Relaxed structures: Fm-3m ZrO2(110) on Immm K2PtS2(001)

4 cells of ZrO2(110) on 3 of K2PtS2(001), with [1-10] along [100]; the film is strained by +4.2% and +0.5% in the plane and −1.0% along its normal. The learned potential PET-MAD placed the film on the substrate, for up to three pairs of terminations. DFT then relaxed up to 6 Å on each side of the interface, with the rest of the substrate held and the rest of the film rigid, and the same atoms of each slab alone.

The interface (30 K, 88 O, 15 Pt, 30 S and 44 Zr atoms), relaxed in r2SCAN+rVV10:
207
Lattice="3.6101 0 0 0 21.1715 0 0 0 56" pbc="T T F"
K 1.807 3.534 7.065
K 1.807 10.591 7.065
K 1.807 17.648 7.065
Pt 1.801 0.002 8.583
S 3.606 1.531 8.588
S 3.606 5.529 8.591
Pt 1.801 7.059 8.583
S 3.606 8.588 8.588
S 3.606 12.586 8.591
Pt 1.801 14.116 8.583
S 3.606 15.645 8.588
S 3.606 19.643 8.591
K 1.799 3.529 10.477
K 1.799 10.586 10.477
K 1.799 17.643 10.477
K 0.001 0 11.472
K 0.001 7.057 11.472
K 0.001 14.115 11.472
S 1.805 1.993 13.292
Pt 0 3.529 13.292
S 1.805 5.064 13.292
S 1.805 9.05 13.292
Pt 0 10.586 13.292
S 1.805 12.121 13.292
S 1.805 16.107 13.292
Pt 0 17.643 13.292
S 1.805 19.178 13.292
K 0 0 15.083
K 0 7.057 15.083
K 0 14.114 15.083
K 1.805 3.529 16.154
K 1.805 10.586 16.154
K 1.805 17.643 16.154
Pt 1.805 0 17.946
S 0 1.536 17.946
S 0 5.522 17.946
Pt 1.805 7.057 17.946
S 0 8.593 17.946
S 0 12.579 17.946
Pt 1.805 14.114 17.946
S 0 15.65 17.946
S 0 19.636 17.946
K 1.805 3.529 19.737
K 1.805 10.586 19.737
K 1.805 17.643 19.737
K 0 0 20.808
K 0 7.057 20.808
K 0 14.114 20.808
S 1.805 1.993 22.599
Pt 0 3.529 22.599
S 1.805 5.064 22.599
S 1.805 9.05 22.599
Pt 0 10.586 22.599
S 1.805 12.121 22.599
S 1.805 16.107 22.599
Pt 0 17.643 22.599
S 1.805 19.178 22.599
K 0.001 14.097 24.184
K 0 7.087 24.389
K 0 21.148 24.528
K 1.808 3.505 25.4
K 1.807 10.461 25.507
K 1.807 17.751 25.523
S 0.003 15.588 26.834
S 0.003 12.572 26.902
Pt 1.808 14.076 26.896
S 0.005 5.733 27.059
S 0.005 1.359 27.277
Pt 1.81 7.172 27.628
Pt 1.81 21.041 27.727
S 0.005 8.551 28.307
S 0.005 19.594 28.294
K 1.81 3.69 28.546
K 1.808 11.144 28.826
K 1.808 16.882 28.828
O 1.811 12.8 30.914
O 1.81 18.125 30.947
O 1.81 2.206 31.015
O 1.81 4.658 31.031
O 1.81 7.479 31.01
O 1.811 9.988 30.999
O 1.811 15.32 30.98
O 1.81 20.606 31.052
Zr 0.005 8.567 31.194
Zr 0.005 19.32 31.172
Zr 0.005 13.94 31.293
Zr 0.005 3.303 31.429
Zr 1.811 11.303 32.536
Zr 1.811 16.703 32.544
Zr 1.81 0.727 32.576
Zr 1.81 6.063 32.554
O 0.006 12.495 32.734
O 0.006 17.812 32.71
O 0.005 7.183 32.77
O 0.005 9.896 32.805
O 0.005 15.208 32.834
O 0.005 20.527 32.838
O 0.005 1.917 32.87
O 0.005 4.635 32.886
O 1.81 0.17 34.629
O 1.81 5.488 34.628
O 1.811 10.783 34.597
O 1.81 16.085 34.605
O 1.811 8.172 34.727
O 1.811 13.472 34.732
O 1.811 18.743 34.712
O 1.811 2.876 34.764
Zr 0.006 3.856 34.828
Zr 0.006 9.146 34.772
Zr 0.006 14.451 34.797
Zr 0.005 19.731 34.787
Zr 1.811 1.154 36.462
O 0.006 2.472 36.462
O 0.005 5.127 36.462
Zr 1.811 6.447 36.462
O 0.006 7.765 36.462
O 0.005 10.42 36.462
Zr 1.811 11.74 36.462
O 0.006 13.058 36.462
O 0.005 15.713 36.462
Zr 1.811 17.033 36.462
O 0.006 18.351 36.462
O 0.005 21.006 36.462
O 1.81 2.481 38.241
Zr 0.006 3.8 38.241
O 1.811 5.119 38.24
O 1.81 7.773 38.241
Zr 0.006 9.093 38.241
O 1.811 10.412 38.24
O 1.81 13.066 38.241
Zr 0.006 14.386 38.241
O 1.811 15.704 38.24
O 1.81 18.359 38.241
Zr 0.006 19.679 38.241
O 1.811 20.997 38.24
Zr 1.811 1.154 40.019
O 0.006 2.472 40.019
O 0.005 5.127 40.019
Zr 1.811 6.447 40.019
O 0.006 7.765 40.019
O 0.005 10.42 40.019
Zr 1.811 11.74 40.019
O 0.006 13.058 40.019
O 0.005 15.713 40.019
Zr 1.811 17.033 40.019
O 0.006 18.351 40.019
O 0.005 21.006 40.019
O 1.81 2.481 41.798
Zr 0.006 3.8 41.798
O 1.811 5.119 41.797
O 1.81 7.773 41.798
Zr 0.006 9.093 41.798
O 1.811 10.412 41.797
O 1.81 13.066 41.798
Zr 0.006 14.386 41.798
O 1.811 15.704 41.797
O 1.81 18.359 41.798
Zr 0.006 19.679 41.798
O 1.811 20.997 41.797
Zr 1.811 1.154 43.576
O 0.006 2.472 43.576
O 0.005 5.127 43.576
Zr 1.811 6.447 43.576
O 0.006 7.765 43.576
O 0.005 10.42 43.576
Zr 1.811 11.74 43.576
O 0.006 13.058 43.576
O 0.005 15.713 43.576
Zr 1.811 17.033 43.576
O 0.006 18.351 43.576
O 0.005 21.006 43.576
O 1.812 2.487 45.34
Zr 0.006 3.8 45.257
O 1.812 5.103 45.338
O 1.812 7.78 45.34
Zr 0.006 9.093 45.257
O 1.812 10.396 45.338
O 1.812 13.073 45.34
Zr 0.006 14.386 45.257
O 1.812 15.689 45.338
O 1.812 18.366 45.34
Zr 0.006 19.679 45.257
O 1.812 20.982 45.338
O 0.008 2.453 47.12
O 0.007 5.137 47.117
O 0.008 7.746 47.12
O 0.007 10.43 47.117
O 0.008 13.039 47.12
O 0.007 15.723 47.117
O 0.008 18.332 47.12
O 0.007 21.016 47.117
Zr 1.814 1.155 47.327
Zr 1.814 6.448 47.327
Zr 1.814 11.741 47.327
Zr 1.814 17.034 47.327
Zr 0.008 3.801 48.645
Zr 0.008 9.094 48.645
Zr 0.008 14.387 48.645
Zr 0.008 19.68 48.645
O 1.812 2.56 48.924
O 1.813 5.056 48.924
O 1.812 7.853 48.924
O 1.813 10.349 48.924
O 1.812 13.146 48.924
O 1.813 15.642 48.924
O 1.812 18.439 48.924
O 1.813 20.935 48.924

The strained slab of Fm-3m ZrO2(110) alone (88 O and 44 Zr atoms), relaxed in r2SCAN+rVV10:
132
Lattice="3.6101 0 0 0 21.1715 0 0 0 32" pbc="T T F"
O 1.811 0.291 7.011
O 1.811 5.584 7.011
O 1.812 10.877 7.011
O 1.812 16.17 7.011
O 1.811 3.115 7.08
O 1.811 8.408 7.08
O 1.813 13.7 7.08
O 1.812 18.993 7.08
Zr 0.006 4.445 7.374
Zr 0.007 9.738 7.374
Zr 0.007 15.031 7.374
Zr 0.006 20.323 7.374
Zr 1.811 1.727 8.567
Zr 1.811 7.02 8.567
Zr 1.812 12.313 8.567
Zr 1.811 17.605 8.567
O 0.006 0.559 8.828
O 0.006 5.852 8.828
O 0.007 11.145 8.828
O 0.006 16.438 8.828
O 0.006 3.127 8.906
O 0.006 8.42 8.906
O 0.007 13.713 8.906
O 0.006 19.006 8.906
O 1.81 2.183 10.683
O 1.809 7.476 10.683
O 1.812 12.769 10.683
O 1.811 18.061 10.683
O 1.812 4.785 10.836
O 1.812 10.078 10.836
O 1.811 15.371 10.836
O 1.812 20.664 10.836
Zr 0.008 3.795 10.894
Zr 0.01 9.088 10.894
Zr 0.005 14.381 10.894
Zr 0.007 19.674 10.894
Zr 1.811 1.198 12.542
O 0.006 2.517 12.542
O 0.006 5.171 12.542
Zr 1.811 6.491 12.542
O 0.006 7.809 12.542
O 0.006 10.464 12.542
Zr 1.811 11.784 12.542
O 0.006 13.102 12.542
O 0.006 15.757 12.542
Zr 1.811 17.077 12.542
O 0.006 18.395 12.542
O 0.006 21.05 12.542
O 1.811 2.525 14.321
Zr 0.006 3.845 14.321
O 1.811 5.163 14.32
O 1.811 7.818 14.321
Zr 0.006 9.138 14.321
O 1.811 10.456 14.32
O 1.811 13.111 14.321
Zr 0.006 14.431 14.321
O 1.811 15.749 14.32
O 1.811 18.404 14.321
Zr 0.006 19.724 14.321
O 1.811 21.042 14.32
Zr 1.811 1.198 16.099
O 0.006 2.517 16.099
O 0.006 5.171 16.099
Zr 1.811 6.491 16.099
O 0.006 7.809 16.099
O 0.006 10.464 16.099
Zr 1.811 11.784 16.099
O 0.006 13.102 16.099
O 0.006 15.757 16.099
Zr 1.811 17.077 16.099
O 0.006 18.395 16.099
O 0.006 21.05 16.099
O 1.811 2.525 17.878
Zr 0.006 3.845 17.878
O 1.811 5.163 17.877
O 1.811 7.818 17.878
Zr 0.006 9.138 17.878
O 1.811 10.456 17.877
O 1.811 13.111 17.878
Zr 0.006 14.431 17.878
O 1.811 15.749 17.877
O 1.811 18.404 17.878
Zr 0.006 19.724 17.878
O 1.811 21.042 17.877
Zr 1.811 1.198 19.656
O 0.006 2.517 19.656
O 0.006 5.171 19.656
Zr 1.811 6.491 19.656
O 0.006 7.809 19.656
O 0.006 10.464 19.656
Zr 1.811 11.784 19.656
O 0.006 13.102 19.656
O 0.006 15.757 19.656
Zr 1.811 17.077 19.656
O 0.006 18.395 19.656
O 0.006 21.05 19.656
Zr 0.007 3.844 21.337
Zr 0.007 9.137 21.337
Zr 0.007 14.43 21.337
Zr 0.007 19.723 21.337
O 1.813 2.532 21.42
O 1.813 5.148 21.418
O 1.813 7.825 21.42
O 1.813 10.441 21.418
O 1.813 13.118 21.42
O 1.813 15.733 21.418
O 1.813 18.41 21.42
O 1.813 21.026 21.418
O 0.008 2.497 23.2
O 0.008 5.181 23.197
O 0.008 7.79 23.2
O 0.008 10.474 23.197
O 0.008 13.083 23.2
O 0.008 15.767 23.197
O 0.008 18.376 23.2
O 0.008 21.06 23.197
Zr 1.814 1.2 23.407
Zr 1.814 6.492 23.407
Zr 1.814 11.785 23.407
Zr 1.814 17.078 23.407
Zr 0.009 3.846 24.725
Zr 0.009 9.139 24.725
Zr 0.009 14.431 24.725
Zr 0.009 19.724 24.725
O 1.813 2.604 25.004
O 1.813 5.101 25.004
O 1.813 7.897 25.004
O 1.813 10.393 25.004
O 1.813 13.19 25.004
O 1.813 15.686 25.004
O 1.813 18.483 25.004
O 1.813 20.979 25.004
